Relaxed surfaces of BaSr4O5 (R3m)

Miller indices refer to the conventional cell with roughly a = 3.7 Å, c = 46.1 Å. A slab's termination, or an adsorbate's site, needn't be the most stable one. Unless it was free, the lattice is the bulk crystal's, which may come from another functional.

A (11-20) slab (6 Ba, 30 O and 24 Sr atoms), relaxed in r2SCAN:
60
Lattice="6.3297 0 0 2.1099 15.3676 0 0 0 24.9361" pbc="T T F"
Ba 3.581 3.258 7.516
O 1.859 4.859 8.026
Sr 6.177 6.364 7.994
Sr 4.826 12.343 7.958
Sr 0.009 0.013 8.057
O 1.986 1.564 8.089
O 4.198 7.848 8.14
Sr 2.21 9.331 8.067
O 6.505 13.916 8.245
O 6.561 10.792 8.26
O 5.066 4.844 9.447
O 5.226 1.459 9.58
O 7.367 7.803 9.596
O 3.329 10.804 9.613
O 3.308 13.906 9.574
Sr 3.181 0.074 9.706
Ba 0.817 3.201 9.711
Sr 3.075 6.311 9.663
Sr 5.333 9.306 9.741
Sr 7.629 12.364 9.78
Ba 4.085 3.177 11.459
Sr 4.375 12.366 11.536
Sr 0.014 0.033 11.583
Sr 6.275 6.334 11.589
Sr 2.16 9.323 11.581
O 2.073 1.507 11.669
O 2.008 4.874 11.655
O 4.207 7.811 11.654
O 6.43 10.8 11.688
O 6.402 13.899 11.682
O 3.265 10.8 13.248
O 5.238 1.507 13.268
O 5.173 4.874 13.281
Sr 3.11 6.334 13.347
O 7.372 7.811 13.282
O 3.237 13.899 13.254
Sr 3.179 0.033 13.353
Sr 5.325 9.323 13.355
Sr 7.54 12.366 13.4
Ba 0.92 3.177 13.477
Sr 0.016 0.074 15.23
Ba 3.982 3.201 15.225
Sr 2.168 9.306 15.195
Sr 4.464 12.364 15.156
Sr 6.24 6.311 15.273
O 4.202 7.803 15.34
O 6.494 10.804 15.323
O 2.061 1.459 15.356
O 6.473 13.906 15.362
O 1.901 4.844 15.489
O 3.396 10.792 16.676
O 3.34 13.916 16.691
O 5.15 1.564 16.847
O 7.363 7.848 16.796
Sr 3.174 0.013 16.88
O 5.024 4.859 16.91
Sr 3.012 6.364 16.942
Sr 5.374 9.331 16.869
Sr 7.991 12.343 16.978
Ba 6.745 3.258 17.42

A (0 1 -1 11) slab (10 Ba, 50 O and 40 Sr atoms), relaxed in r2SCAN with the first 28 atoms held:
100
Lattice="7.3089 0 0 1.8272 19.2569 0 0 0 28.4283" pbc="T T F"
Sr 3.654 12.402 11.969
Sr 7.309 12.402 11.969
O 1.827 17.905 12.159
O 5.482 17.905 12.159
Sr 1.827 15.454 12.951
Sr 5.482 15.454 12.951
O 1.827 12.996 13.739
O 5.482 12.996 13.739
Ba 3.654 18.618 14.019
Ba 7.309 18.618 14.019
O 3.654 1.345 14.195
O 7.309 1.345 14.195
Sr 1.827 3.162 14.245
Sr 5.482 3.162 14.245
O 3.654 4.985 14.3
O 7.309 4.985 14.3
Sr 1.827 6.809 14.355
Sr 5.482 6.809 14.355
O 3.654 8.63 14.408
O 7.309 8.63 14.408
Sr 1.827 10.495 14.495
Sr 5.482 10.495 14.495
O 3.654 15.998 14.684
O 7.309 15.998 14.684
Sr 3.654 13.546 15.477
Sr 7.309 13.546 15.477
O 3.654 11.089 16.265
O 7.309 11.089 16.265
Sr 1.828 18.899 8.131
O 1.827 16.76 8.923
Ba 1.819 3.376 9.003
Ba 5.49 3.374 9.003
O 5.48 16.369 9.074
O 3.654 5.105 9.175
O 7.31 5.104 9.168
Sr 1.829 7.045 9.254
Sr 5.48 7.036 9.255
O 3.662 8.717 9.338
O 7.302 8.716 9.339
Sr 1.827 10.629 9.345
Sr 5.482 10.609 9.345
O 1.631 0.76 9.469
O 5.678 0.759 9.468
O 3.626 12.316 9.457
O 7.338 12.316 9.457
Sr 5.482 14.163 9.512
Sr 1.827 14.313 9.484
Sr 3.727 17.196 10.356
Sr 7.235 17.196 10.354
Ba 3.654 1.096 11.185
O 3.611 14.807 11.266
O 7.351 14.808 11.266
Ba 7.309 1.214 11.451
O 1.838 3.3 11.537
O 5.471 3.3 11.535
Sr 3.654 5.061 11.744
Sr 7.309 5.081 11.745
O 1.824 6.866 11.729
O 5.485 6.864 11.732
O 5.481 10.497 11.846
Sr 3.654 8.734 11.853
Sr 7.31 8.737 11.854
O 1.828 10.488 11.862
Ba 1.836 16.679 16.567
Ba 5.473 16.68 16.57
Sr 3.654 1.223 16.751
Sr 7.309 1.222 16.757
O 1.832 3.124 16.841
O 5.477 3.126 16.837
Sr 3.654 4.896 16.799
Sr 7.309 4.898 16.799
O 3.653 18.747 16.777
O 7.31 18.74 16.793
O 1.803 6.716 16.885
O 5.506 6.716 16.886
Sr 3.654 8.678 16.996
Sr 7.309 8.707 17.122
O 1.881 14.158 17.25
O 5.428 14.159 17.25
Sr 1.752 11.744 18.093
Sr 5.557 11.743 18.094
O 2.019 9.043 18.857
O 5.288 9.043 18.859
Ba 3.654 14.696 19.201
Ba 7.309 14.847 19.24
O 1.866 16.901 19.193
O 5.443 16.901 19.194
O 3.661 1.326 19.264
O 7.3 1.326 19.264
Sr 1.825 2.988 19.327
Sr 5.483 2.996 19.327
O 3.654 5.043 19.333
O 7.309 5.029 19.329
Sr 1.829 6.614 19.287
Sr 5.479 6.615 19.288
Sr 3.655 18.589 19.274
Sr 7.309 18.601 19.264
O 7.309 12.531 19.447
O 3.654 12.13 19.574
Sr 3.653 10.018 20.307

A (1 1 -2 30) slab (9 Ba, 45 O and 36 Sr atoms), relaxed in r2SCAN with the first 30 atoms held:
90
Lattice="6.3297 0 0 2.1099 23.8755 0 0 0 25.4428" pbc="T T F"
O 3.165 16.549 11.428
Sr 4.22 4.708 11.544
O 5.275 7.063 11.505
Sr 6.33 9.453 11.508
O 5.275 11.843 11.511
Sr 4.22 14.198 11.472
Ba 2.11 19.035 11.545
O 3.165 2.352 11.582
Sr 4.22 23.871 11.619
O 3.165 21.521 11.662
Sr 7.385 12.8 12.649
O 6.33 15.15 12.604
Sr 1.055 3.31 12.72
O 2.11 5.664 12.681
Sr 3.165 8.055 12.684
O 2.11 10.445 12.687
Ba 5.275 17.636 12.722
O 6.33 0.954 12.758
O 6.33 20.122 12.838
Sr 7.385 22.473 12.795
Sr 4.22 11.402 13.825
O 3.165 13.752 13.781
Sr 4.22 1.912 13.896
O 5.275 4.266 13.857
Sr 6.33 6.656 13.86
O 5.275 9.046 13.863
Ba 2.11 16.238 13.898
O 5.275 23.431 13.934
O 3.165 18.724 14.015
Sr 4.22 21.075 13.971
Sr 7.534 18.457 8.025
Ba 5.5 23.533 8.014
Sr 0.867 8.983 8.089
Sr 2.87 13.729 8.116
O 6.619 20.799 8.1
Sr 5.174 4.311 8.153
O 6.183 6.615 8.213
O 1.866 11.266 8.183
O 2.131 16.062 8.177
O 4.212 1.971 8.269
O 4.993 14.385 9.138
Sr 4.137 16.9 9.171
O 3.106 19.238 9.17
Ba 2.221 21.874 9.154
O 1.31 0.408 9.284
Sr 2.203 2.793 9.343
O 3.274 5.104 9.32
Sr 4.25 7.494 9.276
O 5.313 9.78 9.276
Sr 6.255 12.215 9.256
O 6.294 17.929 10.111
O 2.084 8.472 10.216
Sr 3.152 10.825 10.228
Ba 5.28 20.412 10.206
O 6.354 3.762 10.268
Sr 1.095 6.103 10.256
Sr 7.292 15.592 10.266
Sr 5.38 1.412 10.379
O 2.012 13.302 10.368
O 6.42 23.008 10.409
O 2.019 2.802 14.979
Sr 0.954 0.517 15.115
Sr 3.176 5.276 15.122
O 2.144 7.628 15.145
Sr 1.159 9.991 15.059
O 6.409 12.256 15.069
Ba 5.305 14.842 15.245
O 2.072 22.066 15.242
O 6.361 17.329 15.348
Sr 7.34 19.705 15.273
Sr 6.272 3.889 16.112
O 5.359 6.315 16.103
Sr 4.307 8.614 16.099
O 5.004 1.72 16.219
O 3.417 10.983 16.166
Sr 4.193 18.309 16.241
O 5.173 20.741 16.204
Sr 6.23 23.072 16.2
Ba 2.235 13.39 16.287
O 3.139 16.003 16.259
O 2.125 0.053 17.195
Sr 2.884 2.379 17.248
O 1.909 4.805 17.18
O 6.324 9.422 17.17
Sr 0.94 7.089 17.273
O 2.276 19.209 17.304
Ba 5.505 11.736 17.439
O 6.65 14.484 17.36
Sr 7.595 16.803 17.433
Sr 3.274 21.532 17.356

A (0 1 -1 11) slab (10 Ba, 50 O and 40 Sr atoms), relaxed in r2SCAN with the first 40 atoms held:
100
Lattice="7.3089 0 0 1.8272 19.2569 0 0 0 28.4283" pbc="T T F"
O 1.827 18.903 12.006
O 5.482 18.903 12.006
Ba 1.827 5.268 12.286
Ba 5.482 5.268 12.286
O 3.654 7.252 12.462
O 7.309 7.252 12.462
Sr 1.827 9.068 12.512
Sr 5.482 9.068 12.512
O 3.654 10.892 12.567
O 7.309 10.892 12.567
Sr 1.827 12.715 12.622
Sr 5.482 12.715 12.622
O 3.654 14.536 12.675
O 7.309 14.536 12.675
Sr 1.827 16.402 12.762
Sr 5.482 16.402 12.762
O 1.827 2.648 12.951
O 5.482 2.648 12.951
Sr 1.827 0.196 13.744
Sr 5.482 0.196 13.744
O 3.654 16.995 14.532
O 7.309 16.995 14.532
Ba 3.654 3.361 14.812
Ba 7.309 3.361 14.812
O 1.827 5.345 14.988
O 5.482 5.345 14.988
Sr 3.654 7.161 15.037
Sr 7.309 7.161 15.037
O 1.827 8.985 15.092
O 5.482 8.985 15.092
Sr 3.654 10.808 15.147
Sr 7.309 10.808 15.147
O 1.827 12.629 15.2
O 5.482 12.629 15.2
Sr 3.654 14.495 15.287
Sr 7.309 14.495 15.287
O 3.654 0.741 15.477
O 7.309 0.741 15.477
Sr 1.827 17.546 16.269
Sr 5.482 17.546 16.269
O 5.481 6.237 8.373
Sr 1.827 3.566 8.906
Sr 5.482 3.953 8.903
Ba 3.698 7.391 9.582
Ba 7.265 7.392 9.582
O 1.827 1.463 9.709
O 5.481 1.547 9.7
O 1.827 9.3 9.936
O 5.481 9.191 10.028
Sr 3.646 11.053 10.033
Sr 7.318 11.056 10.033
O 1.828 12.825 10.142
O 5.481 12.821 10.135
Sr 3.655 14.651 10.141
Sr 7.309 14.661 10.142
O 1.828 16.431 10.246
O 5.48 16.431 10.247
Sr 7.307 18.356 10.239
O 3.536 4.46 10.272
O 7.427 4.46 10.272
Sr 3.653 18.311 10.262
Sr 3.674 1.998 11.253
Sr 7.289 1.998 11.252
O 1.827 15.123 17.061
O 5.483 15.138 17.068
Ba 1.836 1.445 17.351
Ba 5.473 1.446 17.351
O 7.309 3.443 17.592
O 3.655 3.469 17.553
Sr 1.824 5.252 17.56
Sr 5.485 5.254 17.562
O 7.307 7.055 17.648
Sr 1.827 8.881 17.594
Sr 5.482 8.896 17.593
O 3.645 10.584 17.639
O 7.318 10.582 17.639
O 3.657 7.054 17.657
Sr 1.827 12.574 17.753
Sr 5.482 12.649 17.765
O 3.741 18.166 18.117
O 7.222 18.167 18.118
Sr 3.53 15.46 18.881
Sr 7.434 15.458 18.883
O 7.311 13.046 19.261
O 3.653 13.052 19.257
Ba 1.827 18.73 19.917
O 1.937 1.645 19.99
O 5.372 1.646 19.99
Ba 5.482 19.014 20.005
Sr 7.309 3.372 20.062
Sr 3.655 3.468 20.063
O 1.815 5.319 20.068
O 5.495 5.318 20.069
Sr 3.655 7.089 20.131
Sr 7.309 7.063 20.134
O 1.832 9.072 20.118
O 5.477 9.073 20.118
Sr 3.655 10.736 20.051
Sr 7.308 10.727 20.052
O 1.827 16.428 20.217

A (0 1 -1 11) slab (14 Ba, 70 O and 56 Sr atoms), relaxed in r2SCAN with the first 44 atoms held:
140
Lattice="7.3089 0 0 1.8272 19.2569 0 0 0 33.4796" pbc="T T F"
Sr 1.827 0.196 13.744
Sr 5.482 0.196 13.744
O 3.654 16.995 14.532
O 7.309 16.995 14.532
Ba 3.654 3.361 14.812
Ba 7.309 3.361 14.812
O 1.827 5.345 14.988
O 5.482 5.345 14.988
Sr 3.654 7.161 15.037
Sr 7.309 7.161 15.037
O 1.827 8.985 15.092
O 5.482 8.985 15.092
Sr 3.654 10.808 15.147
Sr 7.309 10.808 15.147
O 1.827 12.629 15.2
O 5.482 12.629 15.2
Sr 3.654 14.495 15.287
Sr 7.309 14.495 15.287
O 3.654 0.741 15.477
O 7.309 0.741 15.477
Sr 1.827 17.546 16.269
Sr 5.482 17.546 16.269
O 1.827 15.088 17.057
O 5.482 15.088 17.057
Ba 1.827 1.454 17.337
Ba 5.482 1.454 17.337
O 3.654 3.438 17.513
O 7.309 3.438 17.513
Sr 1.827 5.254 17.563
Sr 5.482 5.254 17.563
O 3.654 7.078 17.618
O 7.309 7.078 17.618
Sr 1.827 8.901 17.673
Sr 5.482 8.901 17.673
O 3.654 10.722 17.726
O 7.309 10.722 17.726
Sr 1.827 12.587 17.813
Sr 5.482 12.587 17.813
O 3.654 18.091 18.003
O 7.309 18.091 18.003
Sr 3.654 15.639 18.795
Sr 7.309 15.639 18.795
O 3.654 13.181 19.583
O 7.309 13.181 19.583
O 5.481 6.211 8.356
Sr 1.827 3.486 8.869
Sr 5.482 3.921 8.885
Ba 3.697 7.393 9.533
Ba 7.265 7.394 9.533
O 5.481 1.52 9.735
O 1.827 1.415 9.757
O 1.827 9.308 9.909
O 5.481 9.196 9.996
Sr 3.648 11.061 10.018
Sr 7.316 11.064 10.018
O 1.827 12.83 10.147
O 5.481 12.825 10.14
Sr 3.654 14.646 10.146
Sr 7.309 14.657 10.145
O 3.521 4.405 10.221
O 7.442 4.405 10.221
O 1.827 16.428 10.255
O 5.482 16.428 10.255
Sr 3.654 18.279 10.293
Sr 7.309 18.33 10.264
Sr 3.678 1.989 11.281
Sr 7.285 1.989 11.28
O 1.818 18.854 12.064
O 5.491 18.855 12.064
Ba 1.827 5.257 12.191
Ba 5.482 5.315 12.226
O 3.672 7.208 12.348
O 7.291 7.208 12.348
Sr 1.827 9.055 12.449
Sr 5.482 9.067 12.489
O 3.65 10.876 12.529
O 7.313 10.876 12.529
Sr 1.827 12.721 12.637
Sr 5.482 12.723 12.633
O 3.656 14.523 12.663
O 7.307 14.523 12.665
Sr 1.823 16.396 12.783
Sr 5.486 16.396 12.783
O 1.827 2.671 13.001
O 5.482 2.699 12.982
Ba 1.827 18.783 19.864
Ba 5.482 18.774 19.869
O 1.835 1.52 20.032
O 5.474 1.52 20.033
Sr 3.654 3.334 20.046
Sr 7.309 3.332 20.047
O 1.825 5.148 20.081
O 5.484 5.147 20.079
Sr 3.652 7.009 20.154
Sr 7.312 7.009 20.155
O 1.828 8.847 20.196
O 5.481 8.84 20.2
Sr 3.648 10.708 20.345
Sr 7.316 10.708 20.345
O 1.827 16.207 20.534
O 5.482 16.171 20.554
Sr 1.827 13.719 21.449
Sr 5.481 13.727 21.392
O 5.481 11.304 22.139
O 1.828 11.321 22.155
Ba 3.644 16.89 22.419
Ba 7.319 16.89 22.419
Sr 1.831 1.441 22.592
Sr 5.477 1.439 22.592
Sr 1.828 5.074 22.596
Sr 5.481 5.061 22.595
O 3.662 6.769 22.647
O 7.301 6.772 22.647
O 1.827 18.909 22.616
O 3.653 3.244 22.685
O 7.31 3.241 22.691
O 5.482 18.878 22.653
Sr 1.828 8.827 22.793
Sr 5.481 8.754 22.773
O 3.571 14.345 23.208
O 7.392 14.344 23.208
Sr 3.782 11.617 23.974
Sr 7.181 11.62 23.971
O 3.658 9.213 24.295
O 7.306 9.219 24.291
Ba 5.481 14.908 25.007
O 1.841 1.505 25.11
O 5.468 1.505 25.109
O 1.822 5.253 25.13
O 5.487 5.252 25.13
Sr 3.654 6.896 25.067
Sr 7.309 6.906 25.067
Ba 1.827 15.231 25.118
O 3.543 17.089 25.066
O 7.42 17.089 25.066
Sr 5.481 18.828 25.117
Sr 1.827 18.929 25.114
Sr 3.654 3.251 25.158
Sr 7.309 3.279 25.155
O 5.481 12.599 25.303

A (0 1 -1 11) slab (14 Ba, 70 O and 56 Sr atoms), relaxed in r2SCAN with the first 58 atoms held:
140
Lattice="7.3089 0 0 1.8272 19.2569 0 0 0 33.4796" pbc="T T F"
O 1.827 12.996 13.739
O 5.482 12.996 13.739
Ba 3.654 18.618 14.019
Ba 7.309 18.618 14.019
O 3.654 1.345 14.195
O 7.309 1.345 14.195
Sr 1.827 3.162 14.245
Sr 5.482 3.162 14.245
O 3.654 4.985 14.3
O 7.309 4.985 14.3
Sr 1.827 6.809 14.355
Sr 5.482 6.809 14.355
O 3.654 8.63 14.408
O 7.309 8.63 14.408
Sr 1.827 10.495 14.495
Sr 5.482 10.495 14.495
O 3.654 15.998 14.684
O 7.309 15.998 14.684
Sr 3.654 13.546 15.477
Sr 7.309 13.546 15.477
O 3.654 11.089 16.265
O 7.309 11.089 16.265
Ba 1.827 16.711 16.545
Ba 5.482 16.711 16.545
O 3.654 18.695 16.721
O 7.309 18.695 16.721
Sr 3.654 1.255 16.771
Sr 7.309 1.255 16.771
O 1.827 3.078 16.826
O 5.482 3.078 16.826
Sr 3.654 4.901 16.88
Sr 7.309 4.901 16.88
O 1.827 6.722 16.934
O 5.482 6.722 16.934
Sr 3.654 8.588 17.02
Sr 7.309 8.588 17.02
O 1.827 14.091 17.21
O 5.482 14.091 17.21
Sr 1.827 11.639 18.003
Sr 5.482 11.639 18.003
O 1.827 9.182 18.791
O 5.482 9.182 18.791
Ba 3.654 14.804 19.07
Ba 7.309 14.804 19.07
O 1.827 16.788 19.247
O 5.482 16.788 19.247
Sr 3.654 18.604 19.296
Sr 7.309 18.604 19.296
O 3.654 1.171 19.351
O 7.309 1.171 19.351
Sr 1.827 2.994 19.406
Sr 5.482 2.994 19.406
O 3.654 4.815 19.459
O 7.309 4.815 19.459
Sr 1.827 6.681 19.546
Sr 5.482 6.681 19.546
O 3.654 12.184 19.736
O 7.309 12.184 19.736
Sr 1.827 18.914 8.133
O 1.827 16.778 8.95
Ba 1.818 3.386 9.002
Ba 5.491 3.385 9.002
O 5.481 16.373 9.105
O 3.653 5.118 9.174
O 7.31 5.122 9.166
Sr 5.48 7.046 9.257
Sr 1.829 7.054 9.257
O 7.301 8.732 9.35
O 3.662 8.732 9.35
Sr 1.827 10.642 9.365
Sr 5.481 10.624 9.377
O 1.627 0.763 9.47
O 5.682 0.764 9.469
O 3.622 12.329 9.495
O 7.341 12.329 9.496
Sr 5.481 14.167 9.549
Sr 1.827 14.328 9.514
Sr 3.732 17.23 10.363
Sr 7.231 17.229 10.363
Ba 3.654 1.133 11.201
O 3.611 14.825 11.297
O 7.352 14.825 11.298
Ba 7.309 1.23 11.46
O 1.836 3.316 11.526
O 5.473 3.317 11.525
O 1.824 6.878 11.733
O 5.484 6.876 11.736
Sr 3.654 5.068 11.751
Sr 7.309 5.087 11.751
Sr 3.654 8.733 11.859
Sr 7.309 8.737 11.858
O 1.828 10.491 11.891
O 5.481 10.498 11.878
Sr 3.636 12.403 12.013
Sr 7.328 12.404 12.014
O 5.482 17.986 12.147
O 1.828 17.943 12.218
Sr 5.482 15.453 12.946
Sr 1.827 15.482 12.957
Sr 3.654 9.74 20.581
Sr 7.309 9.71 20.572
O 3.654 7.228 21.321
O 7.309 7.262 21.253
Ba 1.816 12.865 21.627
Ba 5.493 12.865 21.628
Sr 3.655 1.077 21.848
Sr 7.309 1.078 21.849
O 3.656 14.918 21.837
O 7.308 14.924 21.822
Sr 1.827 16.67 21.816
Sr 5.482 16.669 21.815
O 3.649 18.555 21.917
O 7.314 18.553 21.921
O 1.851 2.894 21.95
O 5.459 2.895 21.95
Sr 7.309 4.854 22.036
Sr 3.655 4.866 22.149
O 1.778 10.331 22.311
O 5.531 10.331 22.312
Sr 1.91 7.894 23.154
Sr 5.399 7.894 23.154
O 1.627 5.231 23.91
O 5.682 5.231 23.91
O 1.79 13.075 24.244
O 5.52 13.075 24.245
Sr 1.826 2.796 24.343
Sr 5.484 2.795 24.343
Ba 7.309 10.864 24.261
Ba 3.655 11.02 24.31
Sr 3.655 14.784 24.318
Sr 7.309 14.771 24.329
O 1.836 16.751 24.325
O 5.474 16.751 24.323
O 3.655 1.207 24.39
O 7.309 1.222 24.395
Sr 3.657 18.436 24.391
Sr 7.307 18.429 24.391
O 3.655 8.701 24.499
O 7.309 8.299 24.614
Sr 7.309 6.187 25.364

A (1 1 -2 30) slab (14 Ba, 70 O and 56 Sr atoms), relaxed in r2SCAN with the first 60 atoms held:
140
Lattice="6.3297 0 0 2.1099 23.8755 0 0 0 31.3234" pbc="T T F"
Sr 7.385 12.8 12.649
O 6.33 15.15 12.604
Sr 1.055 3.31 12.72
O 2.11 5.664 12.681
Sr 3.165 8.055 12.684
O 2.11 10.445 12.687
Ba 5.275 17.636 12.722
O 6.33 0.954 12.758
O 6.33 20.122 12.838
Sr 7.385 22.473 12.795
Sr 4.22 11.402 13.825
O 3.165 13.752 13.781
Sr 4.22 1.912 13.896
O 5.275 4.266 13.857
Sr 6.33 6.656 13.86
O 5.275 9.046 13.863
Ba 2.11 16.238 13.898
O 5.275 23.431 13.934
O 3.165 18.724 14.015
Sr 4.22 21.075 13.971
O 2.11 2.868 15.033
Sr 3.165 5.258 15.037
O 2.11 7.648 15.039
Sr 1.055 10.003 15.001
O 6.33 12.354 14.957
Sr 1.055 0.513 15.073
Ba 5.275 14.84 15.074
Sr 7.385 19.676 15.147
O 2.11 22.033 15.11
O 6.33 17.325 15.191
O 3.165 10.955 16.133
O 5.275 1.469 16.209
Sr 6.33 3.86 16.213
O 5.275 6.25 16.215
Sr 4.22 8.605 16.177
Ba 2.11 13.441 16.25
Sr 6.33 22.99 16.249
Sr 4.22 18.278 16.323
O 5.275 20.634 16.286
O 3.165 15.927 16.367
O 6.33 9.557 17.309
O 2.11 0.071 17.385
Sr 3.165 2.461 17.389
O 2.11 4.851 17.391
Sr 1.055 7.206 17.353
Ba 5.275 12.043 17.426
Sr 3.165 21.592 17.425
O 6.33 14.529 17.543
Sr 7.385 16.879 17.499
O 2.11 19.236 17.462
Sr 4.22 5.808 18.529
O 3.165 8.158 18.485
Sr 6.33 1.063 18.565
O 5.275 3.453 18.568
Ba 2.11 10.644 18.602
O 5.275 17.837 18.638
Sr 6.33 20.194 18.601
O 7.385 22.548 18.561
O 3.165 13.13 18.719
Sr 4.22 15.481 18.675
Sr 7.541 18.452 8.027
Ba 5.504 23.553 8.003
Sr 0.858 8.981 8.118
Sr 2.871 13.719 8.131
O 6.618 20.787 8.093
Sr 5.184 4.314 8.182
O 6.188 6.616 8.235
O 1.859 11.261 8.203
O 2.129 16.046 8.183
O 4.229 1.979 8.278
Ba 2.218 21.879 9.149
O 4.989 14.363 9.179
Sr 4.125 16.886 9.198
O 3.103 19.234 9.187
O 1.324 0.412 9.285
Sr 4.255 7.487 9.306
O 5.31 9.779 9.321
Sr 6.251 12.201 9.296
Sr 2.225 2.801 9.364
O 3.288 5.105 9.353
O 6.298 17.93 10.102
O 2.084 8.467 10.229
Sr 3.147 10.804 10.242
Ba 5.273 20.398 10.18
O 6.371 3.763 10.3
Sr 1.112 6.101 10.27
Sr 7.262 15.585 10.259
Sr 5.416 1.405 10.38
O 2.009 13.298 10.381
O 6.414 23.014 10.386
O 3.169 16.537 11.434
O 5.25 7.054 11.538
Sr 4.159 14.152 11.512
O 3.172 2.362 11.589
Sr 4.246 4.711 11.599
Sr 6.334 9.451 11.571
O 5.282 11.83 11.58
Ba 2.095 19.063 11.574
O 3.131 21.542 11.645
Sr 4.287 23.838 11.608
O 2.124 2.053 19.73
Sr 1.124 4.442 19.711
O 6.301 6.733 19.666
Ba 5.27 9.217 19.749
Sr 3.106 18.834 19.734
O 4.23 21.162 19.674
Sr 5.296 23.535 19.675
Sr 7.371 14.098 19.804
O 2.116 16.448 19.806
O 6.363 11.748 19.875
Sr 4.36 3.002 20.937
O 3.254 5.267 20.935
O 7.293 19.691 20.861
O 5.327 0.639 21.016
Sr 6.193 17.421 20.997
Sr 2.133 22.172 20.995
Ba 2.147 7.868 21.144
Sr 4.173 12.718 21.148
O 5.235 15.074 21.107
O 3.212 10.333 21.234
O 4.318 23.197 21.941
Sr 1.167 1.618 21.953
O 6.605 3.995 22.036
Sr 5.223 20.782 21.957
O 6.312 9.009 22.122
Sr 1.034 11.331 22.096
O 2.007 13.755 22.052
Sr 3.054 16.093 22.053
O 3.947 18.624 22.067
Ba 5.406 6.396 22.168
O 3.176 2.434 23.04
O 7.19 21.695 23.047
Sr 4.112 0.094 23.128
O 7.394 16.944 23.064
Sr 1.834 19.269 23.118
O 3.491 7.493 23.24
O 5.447 12.218 23.172
Sr 6.443 14.548 23.213
Ba 2.351 4.733 23.322
Sr 4.449 9.819 23.307
